Relaxed structures: Pnma CaTiO3(001) on F-43m ZnSe(110)

1 cell of CaTiO3(001) on 2 of ZnSe(110), with [100] along [001]; the film is strained by +4.8% and +3.7% in the plane and −2.8% along its normal. The learned potential PET-MAD placed the film on the substrate, for up to three pairs of terminations. DFT then relaxed up to 6 Å on each side of the interface, with the rest of the substrate held and the rest of the film rigid, and the same atoms of each slab alone.

The strained slab of Pnma CaTiO3(001) alone (14 Ca, 42 O and 14 Ti atoms), relaxed in r2SCAN+rVV10:
70
Lattice="0 5.6447 0 -7.9828 0 0 0 0 30.72" pbc="T T F"
O -7.728 4.142 6.656
O -4.017 4.152 6.667
O -1.891 0.118 7.474
Ca -5.843 2.809 7.539
Ca -1.87 3.205 7.498
Ti -7.85 5.567 7.656
Ti -3.851 5.575 7.665
O -5.886 0.376 7.784
O -3.684 1.975 8.512
O -0.129 1.953 8.519
O -3.682 4.718 9.249
O -0.087 4.706 9.231
O -5.921 3.076 9.815
Ca -1.824 0.438 10.033
Ti -7.754 2.879 10.13
Ti -3.8 2.89 10.168
Ca -5.855 5.443 10.267
O -1.951 2.811 10.494
O -7.594 1.28 11.187
O -4.231 1.3 11.204
O -7.595 4.088 11.716
O -4.243 4.114 11.705
O -1.957 5.604 12.336
Ti -3.769 0.113 12.71
Ca -5.823 2.624 12.65
Ti -7.775 0.106 12.78
Ca -1.826 3.204 12.834
O -5.956 0.2 13.125
O -3.591 1.723 13.81
O -0.258 1.693 13.815
O -3.594 4.544 14.267
O -0.249 4.523 14.25
O -5.958 3.022 14.954
Ca -1.825 0.377 15.256
Ti -7.763 2.916 15.339
Ti -3.77 2.934 15.379
Ca -5.826 5.446 15.439
O -1.96 2.787 15.738
O -7.593 1.253 16.414
O -4.242 1.268 16.429
O -7.589 4.074 16.863
O -4.249 4.089 16.862
O -1.957 5.604 17.551
Ti -3.769 0.113 17.925
Ca -5.823 2.624 17.865
Ti -7.775 0.106 17.995
Ca -1.826 3.204 18.049
O -5.956 0.2 18.34
O -3.591 1.723 19.025
O -0.258 1.693 19.03
O -3.6 4.545 19.501
O -0.246 4.516 19.486
O -5.943 3.03 20.208
Ca -1.855 0.39 20.466
Ti -7.782 2.966 20.563
Ti -3.761 2.978 20.605
Ca -5.805 5.432 20.659
O -1.932 2.771 20.917
O -7.663 1.124 21.471
O -4.079 1.141 21.492
O -7.665 3.88 22.195
O -4.132 3.908 22.183
O -1.899 5.47 22.956
Ti -7.818 0.288 23.067
Ti -3.845 0.3 23.074
Ca -1.836 3.054 23.197
O -5.883 0.078 23.281
Ca -5.854 2.682 23.258
O -0.009 1.725 24.049
O -3.735 1.741 24.055
